Relaxed point defects in Ni5Mn7Al4 (P-43m)

Each is one defect in a periodic cell, named by the atoms that it adds and removes. Nearby atoms may have rearranged, and its site needn't be the most stable one. Unless it was free, the lattice is the bulk crystal's, which may come from another functional.

One Mn vacancy (Al16Mn27Ni20, net moment 29.3 μB), relaxed in r2SCAN:
63
Lattice="5.8759 -5.8759 -5.8759 5.8759 5.8759 -5.8759 5.8759 5.8759 5.8759" pbc="T T T"
Mn 8.836 0.03 -8.793
Al 10.439 1.545 -7.421
Mn 13.182 1.512 -7.388
Mn 10.274 -1.467 -7.328
Al 7.303 -1.407 -7.295
Ni 8.821 0.008 -5.884
Ni 11.734 0.045 -5.921
Ni 5.876 2.938 -5.868
Mn 8.836 2.917 -5.906
Mn 14.668 2.959 -5.906
Ni 5.894 -5.83 -5.83
Ni 5.858 -0.045 -5.83
Ni 11.752 2.938 -5.802
Al 10.35 -1.4 -4.476
Al 7.303 1.419 -4.469
Al 10.324 4.469 -4.457
Al 16.2 4.457 -4.469
Mn 4.446 -4.364 -4.364
Mn 7.306 -1.512 -4.364
Mn 10.274 1.452 -4.409
Mn 7.354 4.409 -4.423
Mn 13.23 4.423 -4.409
Al 7.188 -4.331 -4.331
Al 4.563 -1.545 -4.331
Mn 2.96 -0.03 -2.959
Mn 8.792 5.906 -2.959
Mn 8.792 -0.03 -2.917
Ni 11.752 0.008 -2.938
Ni 5.876 0.074 -2.938
Ni 2.938 2.938 -2.938
Mn 5.876 2.938 -2.938
Ni 8.814 2.938 -2.938
Mn 11.752 2.938 -2.938
Ni 5.876 5.802 -2.938
Ni 11.752 5.868 -2.938
Mn 4.446 -1.512 -1.512
Al 7.188 -1.545 -1.545
Mn 1.478 1.452 -1.467
Mn 7.354 1.467 -1.452
Mn 10.274 4.423 -1.467
Al 1.401 -1.4 -1.4
Al 4.448 1.419 -1.407
Al 10.324 1.407 -1.419
Al 7.303 4.457 -1.407
Al 10.35 7.276 -1.4
Mn 13.193 7.322 -1.446
Ni 11.752 2.938 -0.074
Ni 2.931 0.008 0.008
Ni 5.894 -0.045 -0.045
Ni 8.807 -0.008 -0.008
Mn 2.916 2.917 0.03
Ni 5.876 2.938 -0.008
Mn 8.836 2.959 0.03
Ni 8.821 5.868 0.008
Mn 4.435 1.446 1.446
Al 7.277 1.4 1.4
Mn 7.317 4.43 1.446
Al 7.303 7.283 1.419
Mn 10.274 7.343 1.452
Ni 3.029 2.938 2.938
Mn 5.876 2.938 2.938
Ni 8.723 2.938 2.938
Mn 4.435 4.43 4.43
